Relaxed point defects in YN (Fm-3m)

Each is one defect in a periodic cell, named by the atoms that it adds and removes. Nearby atoms may have rearranged, and its site needn't be the most stable one. Unless it was free, the lattice is the bulk crystal's, which may come from another functional.

One N vacancy (N29Y30), relaxed in r2SCAN:
59
Lattice="-2.4479 2.4479 -9.7916 7.3437 -7.3437 0 -19.5832 7.3437 -7.3437" pbc="T T T"
Y -12.242 2.357 -14.692
N -14.68 2.456 -14.684
N -17.114 4.899 -14.688
Y -14.776 4.894 -14.688
Y -17.136 7.344 -14.689
N -19.579 7.367 -14.687
Y -9.794 2.455 -12.251
N -14.682 4.888 -12.252
Y -7.336 -0.002 -12.244
N -4.896 -0.011 -12.25
N -7.346 2.449 -12.237
Y -14.675 2.462 -12.246
N -12.246 2.451 -12.244
Y -17.133 4.908 -12.227
N -9.802 4.894 -12.246
Y -19.571 7.345 -12.228
N -17.142 7.338 -12.238
Y -12.239 4.9 -12.147
Y -2.438 -2.438 -9.793
N 0 -2.444 -9.794
Y -9.789 -0.01 -9.803
N -7.344 0 -9.792
Y -4.898 0.01 -9.781
N -2.446 -0.004 -9.789
Y -12.25 2.438 -9.79
N -9.792 2.449 -9.77
Y -7.336 2.443 -9.806
N -4.9 2.445 -9.79
N -17.131 4.899 -9.793
Y -14.695 4.901 -9.777
N -12.239 4.895 -9.813
N -19.585 7.347 -9.795
Y -2.46 -0.001 -7.355
Y -9.792 2.443 -7.436
Y -4.898 2.436 -7.356
N -2.441 -2.451 -7.339
Y -0.012 -2.462 -7.338
Y -12.231 0.004 -7.344
N -9.792 0.011 -7.333
Y -7.351 0.002 -7.34
N -4.889 0.006 -7.345
N -12.229 2.45 -7.337
N -7.349 2.455 -7.332
N -14.686 4.895 -7.346
Y -12.237 4.888 -7.332
N 2.427 -4.899 -4.895
N -4.89 -2.453 -4.9
N -0.007 -2.456 -4.899
Y -2.445 -2.357 -4.891
N -7.349 0.005 -4.892
Y -4.895 0 -4.895
N -2.452 -0.023 -4.896
Y -7.255 2.45 -4.895
Y 2.458 -4.897 -2.441
N 4.896 -4.9 -2.446
Y -0.008 -2.452 -2.448
Y -2.446 0.01 -2.437
Y 4.886 -4.894 -0.007
Y 2.446 -2.458 -0.011
